Relaxed structures: Cmmm Ta5B6(010) on Fm-3m Cu(100)

5 cells of Ta5B6(010) on 8 of Cu(100), with [10-2] along [001]; the film is strained by +1.7% and −2.7% in the plane and +0.5% along its normal. The learned potential PET-MAD placed the film on the substrate, for up to three pairs of terminations. DFT then relaxed up to 6 Å on each side of the interface, with the rest of the substrate held and the rest of the film rigid, and the same atoms of each slab alone.

The interface (60 B, 56 Cu and 50 Ta atoms), relaxed in r2SCAN+rVV10:
166
Lattice="5.0479 5.0479 0 -5.0479 5.0479 0 0 0 48" pbc="T T F"
Cu 0 2.523 7.239
Cu -2.524 5.047 7.239
Cu 0 5.047 7.239
Cu 2.524 5.047 7.239
Cu -2.524 7.571 7.239
Cu 0 7.571 7.239
Cu 2.524 7.571 7.239
Cu 0 10.095 7.239
Cu 1.261 1.261 8.957
Cu -1.263 3.784 8.957
Cu 1.261 3.784 8.957
Cu 3.785 3.785 8.957
Cu -1.263 6.308 8.957
Cu 1.261 6.308 8.957
Cu 3.785 6.308 8.957
Cu 1.261 8.832 8.957
Cu 0.001 0.001 10.735
Cu -2.523 2.525 10.735
Cu 0.001 2.525 10.735
Cu 2.525 2.525 10.735
Cu -2.523 5.049 10.735
Cu 0.001 5.049 10.735
Cu 2.525 5.049 10.735
Cu 0.001 7.573 10.735
Cu -1.262 1.262 12.489
Cu 1.262 1.262 12.489
Cu -3.786 3.786 12.489
Cu -1.262 3.786 12.489
Cu 1.262 3.786 12.489
Cu 3.786 3.786 12.489
Cu -1.262 6.31 12.489
Cu 1.262 6.31 12.489
Cu -2.521 2.525 14.231
Cu -0.005 2.53 14.231
Cu -2.52 5.04 14.23
Cu -0.004 5.045 14.232
Cu 2.526 5.039 14.231
Cu 5.037 5.043 14.23
Cu -2.514 7.575 14.23
Cu -0.003 7.579 14.232
Cu -3.783 3.794 15.913
Cu 1.262 3.775 15.913
Cu -1.27 6.312 15.912
Cu 3.79 6.304 15.912
Cu 1.26 1.26 16.059
Cu 1.26 6.308 16.07
Cu -1.261 3.783 16.163
Cu -1.261 8.831 16.169
Cu -0.298 2.11 17.922
Cu 2.107 2.805 17.933
Cu 0.442 4.722 17.921
Cu -4.634 4.756 17.934
Cu -2.23 5.45 17.92
Cu 2.847 5.482 17.928
Cu -0.327 7.125 17.93
Cu 2.079 7.886 17.92
B -3.788 6.305 19.289
B -1.746 2.24 19.407
B 2.245 4.256 19.407
B -0.783 5.321 19.407
B 0.274 8.353 19.407
Ta 1.26 6.304 20.222
Ta 0.246 3.29 20.273
Ta -2.775 4.271 20.272
Ta 4.274 5.297 20.282
Ta -1.756 7.312 20.282
B -1.77 2.266 21.119
B 2.262 4.287 21.119
B -0.759 5.295 21.118
B -3.788 6.304 21.06
B 0.257 8.322 21.119
B -0.255 1.759 22.086
B 0.75 4.797 22.101
B -2.275 5.801 22.086
B 1.769 7.811 22.101
B -1.265 8.828 22.109
Ta 1.759 2.768 22.841
Ta -4.288 4.793 22.841
Ta -1.265 3.78 22.856
Ta 2.77 5.795 22.853
Ta -0.252 6.813 22.853
Ta -0.255 1.761 24.668
Ta 0.754 4.79 24.668
Ta -2.274 5.799 24.668
Ta 1.764 7.819 24.668
Ta -1.265 8.828 24.668
B 1.765 2.77 25.403
B -1.264 3.78 25.403
B -4.293 4.789 25.403
B 2.774 5.799 25.403
B -0.254 6.809 25.403
B 0.25 3.276 26.47
B -2.779 4.285 26.47
B 4.288 5.295 26.47
B 1.259 6.304 26.47
B -1.769 7.314 26.47
Ta -1.769 2.266 27.204
Ta 2.269 4.285 27.204
Ta -0.76 5.295 27.204
Ta -3.788 6.304 27.204
Ta 0.25 8.323 27.204
Ta 0.25 3.276 29.012
Ta -2.779 4.285 29.012
Ta 4.288 5.295 29.012
Ta 1.259 6.304 29.012
Ta -1.77 7.314 29.012
B -1.769 2.265 29.74
B 2.269 4.285 29.74
B -0.759 5.294 29.74
B -3.788 6.304 29.74
B 0.25 8.323 29.74
B -0.254 1.761 30.719
B 0.755 4.79 30.719
B -2.274 5.8 30.719
B 1.765 7.819 30.719
B -1.264 8.828 30.719
Ta 1.765 2.772 31.614
Ta -1.264 3.781 31.614
Ta -4.292 4.791 31.614
Ta 2.775 5.8 31.614
Ta -0.254 6.81 31.614
B -0.254 1.761 32.509
B 0.755 4.79 32.509
B -2.273 5.8 32.509
B 1.765 7.819 32.509
B -1.264 8.828 32.509
B -1.769 2.265 33.489
B 2.269 4.285 33.489
B -0.76 5.294 33.489
B -3.788 6.304 33.489
B 0.25 8.323 33.489
Ta 0.25 3.275 34.216
Ta -2.779 4.285 34.216
Ta 4.288 5.294 34.216
Ta 1.26 6.304 34.216
Ta -1.769 7.313 34.216
Ta -1.77 2.264 36.021
Ta 2.268 4.284 36.021
Ta -0.761 5.293 36.021
Ta -3.789 6.303 36.021
Ta 0.249 8.322 36.021
B 0.25 3.273 36.737
B -2.779 4.283 36.737
B 4.288 5.293 36.737
B 1.259 6.302 36.737
B -1.77 7.312 36.737
B 1.764 2.768 37.835
B -1.265 3.778 37.835
B -4.294 4.788 37.835
B 2.773 5.797 37.835
B -0.256 6.807 37.835
Ta -0.254 1.759 38.51
Ta 0.755 4.788 38.51
Ta -2.274 5.797 38.51
Ta 1.765 7.816 38.51
Ta -1.264 8.826 38.51
Ta 1.766 2.768 40.415
Ta -1.263 3.777 40.415
Ta -4.291 4.787 40.415
Ta 2.776 5.796 40.415
Ta -0.253 6.806 40.415
B -0.253 1.758 40.791
B 0.756 4.786 40.791
B -2.272 5.796 40.791
B 1.766 7.815 40.791
B -1.263 8.825 40.791

The strained slab of Cmmm Ta5B6(010) alone (60 B and 50 Ta atoms), relaxed in r2SCAN+rVV10:
110
Lattice="5.0479 5.0479 0 -5.0479 5.0479 0 0 0 34.56" pbc="T T F"
B -1.77 2.266 6.604
B 2.269 4.285 6.604
B -0.76 5.295 6.604
B -3.789 6.304 6.604
B 0.249 8.323 6.604
Ta 0.249 3.275 7.347
Ta -2.78 4.285 7.347
Ta 4.287 5.295 7.347
Ta 1.258 6.304 7.347
Ta -1.77 7.314 7.347
B -1.77 2.266 8.303
B 2.268 4.285 8.303
B -0.76 5.295 8.303
B -3.789 6.304 8.303
B 0.249 8.323 8.303
B -0.255 1.761 9.263
B 0.754 4.79 9.263
B -2.274 5.799 9.263
B 1.764 7.819 9.263
B -1.265 8.828 9.263
Ta 1.764 2.771 10.01
Ta -1.265 3.78 10.01
Ta -4.294 4.79 10.01
Ta 2.773 5.799 10.01
Ta -0.255 6.809 10.01
Ta -0.255 1.761 11.822
Ta 0.754 4.79 11.822
Ta -2.274 5.8 11.822
Ta 1.764 7.819 11.822
Ta -1.265 8.828 11.822
B 1.765 2.77 12.557
B -1.264 3.78 12.557
B -4.293 4.789 12.557
B 2.774 5.799 12.557
B -0.255 6.809 12.557
B 0.25 3.276 13.624
B -2.779 4.285 13.624
B 4.288 5.295 13.624
B 1.259 6.304 13.624
B -1.769 7.314 13.624
Ta -1.769 2.266 14.358
Ta 2.269 4.285 14.358
Ta -0.76 5.295 14.358
Ta -3.788 6.304 14.358
Ta 0.25 8.323 14.358
Ta 0.249 3.276 16.166
Ta -2.779 4.285 16.166
Ta 4.288 5.295 16.166
Ta 1.259 6.304 16.166
Ta -1.77 7.314 16.166
B -1.769 2.265 16.894
B 2.269 4.285 16.894
B -0.759 5.294 16.894
B -3.788 6.304 16.894
B 0.25 8.323 16.894
B -0.254 1.761 17.873
B 0.755 4.79 17.873
B -2.274 5.8 17.873
B 1.765 7.819 17.873
B -1.264 8.828 17.873
Ta 1.765 2.772 18.768
Ta -1.264 3.781 18.768
Ta -4.292 4.791 18.768
Ta 2.775 5.8 18.768
Ta -0.254 6.81 18.768
B -0.254 1.761 19.664
B 0.756 4.79 19.664
B -2.273 5.8 19.664
B 1.765 7.819 19.664
B -1.264 8.828 19.664
B -1.769 2.266 20.643
B 2.269 4.285 20.643
B -0.76 5.294 20.643
B -3.788 6.304 20.643
B 0.25 8.323 20.643
Ta 0.25 3.275 21.371
Ta -2.779 4.285 21.371
Ta 4.288 5.294 21.371
Ta 1.26 6.304 21.371
Ta -1.769 7.314 21.371
Ta -1.77 2.264 23.176
Ta 2.268 4.284 23.176
Ta -0.76 5.293 23.176
Ta -3.789 6.303 23.176
Ta 0.249 8.322 23.176
B 0.25 3.273 23.891
B -2.779 4.283 23.891
B 4.288 5.293 23.891
B 1.259 6.302 23.891
B -1.769 7.312 23.891
B 1.764 2.769 24.989
B -1.265 3.778 24.989
B -4.294 4.788 24.989
B 2.773 5.797 24.989
B -0.256 6.807 24.989
Ta -0.254 1.759 25.665
Ta 0.755 4.788 25.665
Ta -2.274 5.797 25.665
Ta 1.765 7.816 25.665
Ta -1.264 8.826 25.665
Ta 1.766 2.768 27.569
Ta -1.263 3.777 27.569
Ta -4.291 4.787 27.569
Ta 2.776 5.797 27.569
Ta -0.253 6.806 27.569
B -0.253 1.758 27.946
B 0.757 4.787 27.946
B -2.272 5.796 27.946
B 1.766 7.815 27.946
B -1.263 8.825 27.946

The interface (60 B, 56 Cu and 50 Ta atoms), relaxed in r2SCAN+rVV10:
166
Lattice="5.0479 5.0479 0 -5.0479 5.0479 0 0 0 48" pbc="T T F"
Cu 0 2.523 7.267
Cu -2.524 5.047 7.267
Cu 0 5.047 7.267
Cu 2.524 5.047 7.267
Cu -2.524 7.571 7.267
Cu 0 7.571 7.267
Cu 2.524 7.571 7.267
Cu 0 10.095 7.267
Cu 1.261 1.261 8.985
Cu -1.263 3.784 8.985
Cu 1.261 3.784 8.985
Cu 3.785 3.785 8.985
Cu -1.263 6.308 8.985
Cu 1.261 6.308 8.985
Cu 3.785 6.308 8.985
Cu 1.261 8.832 8.985
Cu 0.001 0.001 10.763
Cu -2.523 2.525 10.763
Cu 0.001 2.525 10.763
Cu 2.525 2.525 10.763
Cu -2.523 5.049 10.763
Cu 0.001 5.049 10.763
Cu 2.525 5.049 10.763
Cu 0.001 7.573 10.763
Cu -1.262 1.262 12.517
Cu 1.262 1.262 12.517
Cu -3.786 3.786 12.517
Cu -1.262 3.786 12.517
Cu 1.262 3.786 12.517
Cu 3.786 3.786 12.517
Cu -1.262 6.31 12.517
Cu 1.262 6.31 12.517
Cu -2.527 2.526 14.268
Cu -0.002 2.537 14.257
Cu -2.523 5.036 14.257
Cu 0.002 5.046 14.267
Cu 5.035 5.045 14.257
Cu 2.526 5.051 14.268
Cu -2.513 7.575 14.257
Cu -0.004 7.569 14.269
Cu -1.253 1.279 15.949
Cu 1.277 3.781 15.95
Cu -1.273 6.292 15.949
Cu 1.244 8.842 15.95
Cu 1.26 1.264 16.071
Cu 1.26 6.312 16.132
Cu -1.264 3.786 16.17
Cu 3.784 3.786 16.172
Cu -0.244 2.254 17.891
Cu 2.244 2.76 17.885
Cu -4.776 4.816 17.885
Cu -2.288 5.32 17.89
Cu 0.503 4.694 17.987
Cu 2.871 5.557 17.978
Cu -0.355 7.066 17.978
Cu 2.011 7.929 17.988
B 1.258 6.312 19.399
B 0.249 3.299 19.621
B -2.782 4.278 19.621
B 4.273 5.301 19.617
B -1.758 7.324 19.618
Ta 1.258 1.264 20.064
Ta -1.748 2.264 20.169
Ta 2.267 4.266 20.163
Ta -0.785 5.313 20.169
Ta 0.248 8.358 20.163
Ta 1.257 6.313 21.942
Ta 0.253 3.287 21.984
Ta -2.786 4.291 21.984
Ta 4.286 5.309 21.985
Ta -1.771 7.316 21.985
B 1.257 1.265 22.663
B -1.773 2.279 22.668
B 2.272 4.298 22.667
B -0.76 5.298 22.668
B 0.243 8.328 22.667
B -0.254 1.772 23.682
B 3.781 3.789 23.686
B 0.752 4.803 23.678
B -2.279 5.806 23.682
B 1.763 7.822 23.678
Ta 1.764 2.779 24.586
Ta -1.267 3.789 24.59
Ta -4.297 4.799 24.586
Ta 2.77 5.808 24.582
Ta -0.256 6.817 24.582
B -0.257 1.77 25.466
B 3.781 3.789 25.466
B 0.753 4.799 25.466
B -2.276 5.808 25.466
B 1.762 7.827 25.466
B 1.256 1.265 26.446
B -1.772 2.274 26.446
B 2.266 4.293 26.446
B -0.763 5.303 26.446
B 0.247 8.332 26.446
Ta 0.247 3.284 27.173
Ta -2.781 4.293 27.173
Ta 4.285 5.303 27.173
Ta 1.257 6.312 27.173
Ta -1.772 7.322 27.173
Ta 1.256 1.265 28.981
Ta -1.773 2.275 28.981
Ta 2.266 4.294 28.981
Ta -0.763 5.303 28.981
Ta 0.247 8.332 28.981
B 0.248 3.284 29.716
B -2.781 4.293 29.716
B 4.286 5.303 29.716
B 1.257 6.312 29.716
B -1.772 7.322 29.716
B 1.761 2.779 30.782
B -1.267 3.789 30.782
B -4.296 4.799 30.782
B 2.771 5.808 30.782
B -0.258 6.818 30.782
Ta -0.258 1.77 31.517
Ta 3.78 3.789 31.517
Ta 0.752 4.798 31.517
Ta -2.277 5.808 31.517
Ta 1.761 7.827 31.517
Ta 1.761 2.779 33.325
Ta -1.268 3.789 33.325
Ta -4.296 4.798 33.325
Ta 2.771 5.808 33.325
Ta -0.258 6.818 33.325
B -0.257 1.769 34.053
B 3.781 3.788 34.053
B 0.752 4.798 34.053
B -2.277 5.808 34.053
B 1.762 7.827 34.053
B 1.257 1.265 35.032
B -1.772 2.275 35.032
B 2.267 4.294 35.032
B -0.762 5.303 35.032
B 0.248 8.332 35.032
Ta 0.248 3.285 35.926
Ta -2.781 4.295 35.926
Ta 4.286 5.304 35.926
Ta 1.257 6.314 35.926
Ta -1.771 7.323 35.926
B 1.258 1.264 36.801
B -1.771 2.274 36.801
B 2.267 4.293 36.801
B -0.762 5.303 36.801
B 0.248 8.332 36.801
B -0.256 1.769 37.822
B 3.782 3.788 37.822
B 0.753 4.797 37.822
B -2.276 5.807 37.822
B 1.763 7.826 37.822
Ta 1.764 2.778 38.486
Ta -1.265 3.788 38.486
Ta -4.293 4.798 38.486
Ta 2.774 5.807 38.486
Ta -0.255 6.817 38.486
Ta -0.254 1.767 40.379
Ta 3.784 3.786 40.379
Ta 0.756 4.796 40.379
Ta -2.273 5.806 40.379
Ta 1.765 7.825 40.379
B 1.765 2.776 40.764
B -1.264 3.786 40.764
B -4.292 4.795 40.764
B 2.775 5.805 40.764
B -0.254 6.814 40.764

The strained slab of Cmmm Ta5B6(010) alone (60 B and 50 Ta atoms), relaxed in r2SCAN+rVV10:
110
Lattice="5.0479 5.0479 0 -5.0479 5.0479 0 0 0 34.56" pbc="T T F"
B 0.247 3.287 6.684
B -2.782 4.297 6.684
B 4.285 5.306 6.684
B 1.256 6.316 6.684
B -1.772 7.326 6.684
Ta 1.256 1.268 7.1
Ta -1.772 2.278 7.1
Ta 2.266 4.297 7.1
Ta -0.763 5.306 7.1
Ta 0.247 8.335 7.1
Ta 0.247 3.287 9.021
Ta -2.782 4.297 9.021
Ta 4.285 5.306 9.021
Ta 1.256 6.316 9.021
Ta -1.772 7.326 9.021
B 1.256 1.268 9.676
B -1.772 2.278 9.676
B 2.266 4.297 9.676
B -0.763 5.307 9.676
B 0.247 8.335 9.676
B -0.258 1.773 10.709
B 3.78 3.792 10.709
B 0.751 4.802 10.708
B -2.277 5.811 10.709
B 1.761 7.83 10.709
Ta 1.761 2.783 11.611
Ta -1.268 3.792 11.611
Ta -4.296 4.802 11.611
Ta 2.77 5.811 11.611
Ta -0.258 6.821 11.611
B -0.258 1.773 12.493
B 3.78 3.792 12.493
B 0.752 4.802 12.493
B -2.277 5.812 12.493
B 1.761 7.831 12.493
B 1.256 1.268 13.473
B -1.773 2.278 13.473
B 2.265 4.297 13.473
B -0.764 5.306 13.473
B 0.246 8.335 13.473
Ta 0.246 3.287 14.2
Ta -2.783 4.297 14.2
Ta 4.285 5.306 14.2
Ta 1.256 6.316 14.2
Ta -1.773 7.325 14.2
Ta 1.255 1.268 16.008
Ta -1.774 2.278 16.008
Ta 2.265 4.297 16.008
Ta -0.764 5.307 16.008
Ta 0.246 8.335 16.008
B 0.247 3.287 16.743
B -2.782 4.297 16.743
B 4.285 5.306 16.743
B 1.256 6.316 16.743
B -1.773 7.325 16.743
B 1.76 2.783 17.809
B -1.268 3.792 17.809
B -4.297 4.802 17.809
B 2.77 5.811 17.809
B -0.259 6.821 17.809
Ta -0.259 1.773 18.544
Ta 3.78 3.792 18.544
Ta 0.751 4.802 18.544
Ta -2.278 5.811 18.544
Ta 1.76 7.83 18.544
Ta 1.76 2.783 20.351
Ta -1.269 3.792 20.351
Ta -4.298 4.802 20.351
Ta 2.77 5.811 20.351
Ta -0.259 6.821 20.351
B -0.258 1.773 21.079
B 3.78 3.792 21.079
B 0.751 4.801 21.079
B -2.278 5.811 21.079
B 1.761 7.83 21.079
B 1.256 1.269 22.059
B -1.773 2.278 22.059
B 2.266 4.297 22.059
B -0.763 5.307 22.059
B 0.246 8.336 22.059
Ta 0.247 3.288 22.953
Ta -2.782 4.298 22.953
Ta 4.285 5.308 22.953
Ta 1.256 6.317 22.953
Ta -1.772 7.327 22.953
B 1.257 1.268 23.828
B -1.772 2.277 23.828
B 2.266 4.297 23.828
B -0.763 5.306 23.828
B 0.247 8.335 23.828
B -0.257 1.772 24.849
B 3.781 3.791 24.849
B 0.752 4.801 24.849
B -2.276 5.81 24.849
B 1.762 7.83 24.849
Ta 1.763 2.782 25.513
Ta -1.266 3.791 25.513
Ta -4.295 4.801 25.513
Ta 2.772 5.811 25.513
Ta -0.256 6.82 25.513
Ta -0.255 1.771 27.406
Ta 3.783 3.79 27.406
Ta 0.755 4.799 27.406
Ta -2.274 5.809 27.406
Ta 1.764 7.828 27.406
B 1.764 2.78 27.791
B -1.265 3.789 27.791
B -4.293 4.799 27.791
B 2.774 5.808 27.791
B -0.255 6.818 27.791

The interface (60 B, 56 Cu and 50 Ta atoms), relaxed in r2SCAN+rVV10:
166
Lattice="5.0479 5.0479 0 -5.0479 5.0479 0 0 0 48" pbc="T T F"
Cu 0 2.523 7.108
Cu -2.524 5.047 7.108
Cu 0 5.047 7.108
Cu 2.524 5.047 7.108
Cu -2.524 7.571 7.108
Cu 0 7.571 7.108
Cu 2.524 7.571 7.108
Cu 0 10.095 7.108
Cu 1.261 1.261 8.827
Cu -1.263 3.784 8.827
Cu 1.261 3.784 8.827
Cu 3.785 3.785 8.827
Cu -1.263 6.308 8.827
Cu 1.261 6.308 8.827
Cu 3.785 6.308 8.827
Cu 1.261 8.832 8.827
Cu 0.001 0.001 10.604
Cu -2.523 2.525 10.604
Cu 0.001 2.525 10.604
Cu 2.525 2.525 10.604
Cu -2.523 5.049 10.604
Cu 0.001 5.049 10.604
Cu 2.525 5.049 10.604
Cu 0.001 7.573 10.604
Cu -1.262 1.262 12.358
Cu 1.262 1.262 12.358
Cu -3.786 3.786 12.358
Cu -1.262 3.786 12.358
Cu 1.262 3.786 12.358
Cu 3.786 3.786 12.358
Cu -1.262 6.31 12.358
Cu 1.262 6.31 12.358
Cu -2.527 2.535 14.101
Cu 0.013 2.526 14.1
Cu 2.52 2.522 14.111
Cu -2.521 5.045 14.11
Cu 0.003 5.049 14.111
Cu 2.51 5.046 14.1
Cu -0.003 7.575 14.11
Cu 0.003 10.085 14.101
Cu -1.244 3.776 15.791
Cu 3.767 3.796 15.791
Cu -3.793 6.295 15.793
Cu 1.268 6.324 15.793
Cu -1.262 1.262 15.916
Cu -3.786 3.786 16.016
Cu 1.262 3.786 16.026
Cu -1.262 6.31 15.975
Cu 0.239 0.277 17.732
Cu -0.283 2.762 17.737
Cu 2.806 4.81 17.737
Cu 2.284 7.294 17.733
Cu -2.016 4.692 17.826
Cu 0.349 5.562 17.828
Cu -2.875 7.058 17.828
Cu -0.51 7.928 17.826
B -1.263 6.31 19.247
B 0.773 2.27 19.457
B -2.273 3.294 19.457
B 1.749 5.302 19.457
B -0.252 9.325 19.456
Ta -1.263 1.262 19.93
Ta 2.779 3.305 20.015
Ta -0.256 4.267 20.015
Ta -3.303 5.305 20.015
Ta 0.777 7.315 20.015
Ta 0.758 2.266 21.838
Ta -2.269 3.283 21.835
Ta 1.765 5.306 21.838
Ta -1.263 6.31 21.795
Ta -0.257 9.338 21.835
B -1.263 1.262 22.522
B 2.772 3.279 22.526
B -0.25 4.293 22.526
B -3.279 5.296 22.53
B 0.753 7.324 22.53
B 0.25 0.755 23.635
B 1.261 3.786 23.635
B -1.768 4.8 23.627
B 2.273 6.817 23.635
B -0.757 7.82 23.627
Ta -0.757 2.776 24.347
Ta 3.28 4.796 24.347
Ta 0.25 5.803 24.346
Ta -2.775 6.817 24.346
Ta -3.787 3.786 24.355
Ta 0.252 0.757 26.158
Ta 1.261 3.786 26.158
Ta -1.768 4.796 26.158
Ta 2.271 6.815 26.158
Ta -0.758 7.824 26.158
B -0.757 2.776 26.886
B -3.786 3.786 26.886
B 3.281 4.795 26.886
B 0.252 5.805 26.886
B -2.776 6.814 26.886
B 0.757 2.272 27.865
B -2.271 3.282 27.865
B 1.767 5.301 27.865
B -1.262 6.31 27.865
B -0.252 9.339 27.865
Ta -1.262 1.263 28.76
Ta 2.777 3.282 28.76
Ta -0.252 4.292 28.76
Ta -3.281 5.301 28.76
Ta 0.758 7.321 28.76
B 0.758 2.272 29.655
B -2.271 3.281 29.655
B 1.767 5.301 29.655
B -1.261 6.31 29.655
B -0.252 9.339 29.655
B -0.758 2.776 30.635
B -3.786 3.786 30.635
B 3.281 4.795 30.635
B 0.252 5.805 30.635
B -2.777 6.814 30.635
Ta 0.252 0.757 31.362
Ta 1.262 3.786 31.362
Ta -1.767 4.795 31.362
Ta 2.271 6.814 31.362
Ta -0.757 7.824 31.362
Ta -0.758 2.777 33.17
Ta -3.787 3.786 33.17
Ta 3.28 4.796 33.17
Ta 0.252 5.805 33.17
Ta -2.777 6.815 33.17
B 0.252 0.757 33.905
B 1.262 3.786 33.905
B -1.767 4.795 33.905
B 2.272 6.814 33.905
B -0.757 7.824 33.905
B -1.262 1.262 34.972
B 2.776 3.281 34.972
B -0.253 4.291 34.972
B -3.282 5.301 34.972
B 0.757 7.32 34.972
Ta 0.757 2.272 35.706
Ta -2.272 3.281 35.706
Ta 1.766 5.3 35.706
Ta -1.262 6.31 35.706
Ta -0.253 9.339 35.706
Ta 2.775 3.28 37.513
Ta -0.253 4.29 37.513
Ta -3.282 5.299 37.513
Ta 3.785 6.309 37.513
Ta 0.756 7.318 37.513
B 0.755 2.271 38.243
B -2.274 3.28 38.243
B 1.764 5.299 38.243
B -1.264 6.309 38.243
B -0.255 9.338 38.243
B -0.76 2.774 39.203
B 3.278 4.793 39.203
B 0.249 5.803 39.203
B -2.779 6.813 39.203
B 1.259 8.832 39.203
Ta 0.249 0.755 40.168
Ta 1.259 3.784 40.168
Ta -1.77 4.794 40.168
Ta 2.269 6.813 40.168
Ta -0.76 7.822 40.168
B -0.759 2.777 40.914
B -3.788 3.787 40.914
B 3.28 4.796 40.914
B 0.251 5.806 40.914
B -2.778 6.815 40.914

The strained slab of Cmmm Ta5B6(010) alone (60 B and 50 Ta atoms), relaxed in r2SCAN+rVV10:
110
Lattice="5.0479 5.0479 0 -5.0479 5.0479 0 0 0 34.56" pbc="T T F"
B 0.758 2.274 6.543
B -2.271 3.283 6.543
B 1.767 5.303 6.543
B -1.262 6.312 6.543
B -0.252 9.341 6.543
Ta -1.262 1.264 6.965
Ta 2.777 3.283 6.965
Ta -0.252 4.293 6.965
Ta -3.281 5.303 6.965
Ta 0.758 7.322 6.965
Ta 0.757 2.274 8.887
Ta -2.271 3.284 8.887
Ta 1.767 5.303 8.887
Ta -1.262 6.312 8.887
Ta -0.252 9.341 8.887
B -1.262 1.264 9.535
B 2.777 3.284 9.535
B -0.252 4.293 9.535
B -3.281 5.303 9.535
B 0.757 7.322 9.535
B 0.253 0.76 10.671
B 1.262 3.788 10.671
B -1.766 4.798 10.671
B 2.272 6.817 10.671
B -0.757 7.827 10.671
Ta -0.757 2.779 11.374
Ta -3.786 3.788 11.374
Ta 3.281 4.798 11.374
Ta 0.253 5.807 11.374
Ta -2.776 6.817 11.374
Ta 0.253 0.76 13.19
Ta 1.262 3.788 13.19
Ta -1.767 4.798 13.19
Ta 2.272 6.817 13.19
Ta -0.757 7.827 13.19
B -0.756 2.779 13.918
B -3.785 3.788 13.918
B 3.282 4.798 13.918
B 0.253 5.807 13.918
B -2.776 6.817 13.918
B 0.758 2.274 14.897
B -2.271 3.284 14.897
B 1.768 5.303 14.897
B -1.261 6.313 14.897
B -0.251 9.341 14.897
Ta -1.261 1.266 15.792
Ta 2.778 3.285 15.792
Ta -0.251 4.294 15.792
Ta -3.28 5.304 15.792
Ta 0.759 7.323 15.792
B 0.759 2.274 16.688
B -2.27 3.284 16.688
B 1.768 5.303 16.688
B -1.261 6.313 16.688
B -0.251 9.341 16.688
B -0.757 2.779 17.667
B -3.785 3.788 17.667
B 3.282 4.798 17.667
B 0.253 5.807 17.667
B -2.776 6.817 17.667
Ta 0.253 0.759 18.395
Ta 1.263 3.788 18.395
Ta -1.766 4.798 18.395
Ta 2.272 6.817 18.395
Ta -0.757 7.827 18.395
Ta -0.757 2.779 20.202
Ta -3.786 3.788 20.202
Ta 3.281 4.798 20.202
Ta 0.252 5.808 20.202
Ta -2.776 6.817 20.202
B 0.253 0.759 20.937
B 1.263 3.788 20.937
B -1.766 4.798 20.937
B 2.272 6.817 20.937
B -0.756 7.826 20.937
B -1.262 1.265 22.004
B 2.777 3.284 22.004
B -0.252 4.293 22.004
B -3.281 5.303 22.004
B 0.758 7.322 22.004
Ta 0.758 2.274 22.738
Ta -2.271 3.284 22.738
Ta 1.767 5.303 22.738
Ta -1.262 6.312 22.738
Ta -0.252 9.341 22.738
Ta -1.262 1.263 24.545
Ta 2.776 3.282 24.545
Ta -0.253 4.292 24.545
Ta -3.281 5.301 24.545
Ta 0.757 7.321 24.545
B 0.756 2.273 25.276
B -2.273 3.283 25.276
B 1.765 5.302 25.276
B -1.264 6.311 25.276
B -0.254 9.34 25.276
B -0.759 2.777 26.236
B 3.279 4.796 26.236
B 0.25 5.805 26.236
B -2.779 6.815 26.236
B 1.26 8.834 26.236
Ta 0.25 0.758 27.2
Ta 1.26 3.786 27.2
Ta -1.769 4.796 27.2
Ta 2.269 6.815 27.2
Ta -0.759 7.825 27.2
B -0.758 2.779 27.946
B -3.787 3.789 27.946
B 3.28 4.798 27.946
B 0.252 5.808 27.946
B -2.777 6.818 27.946
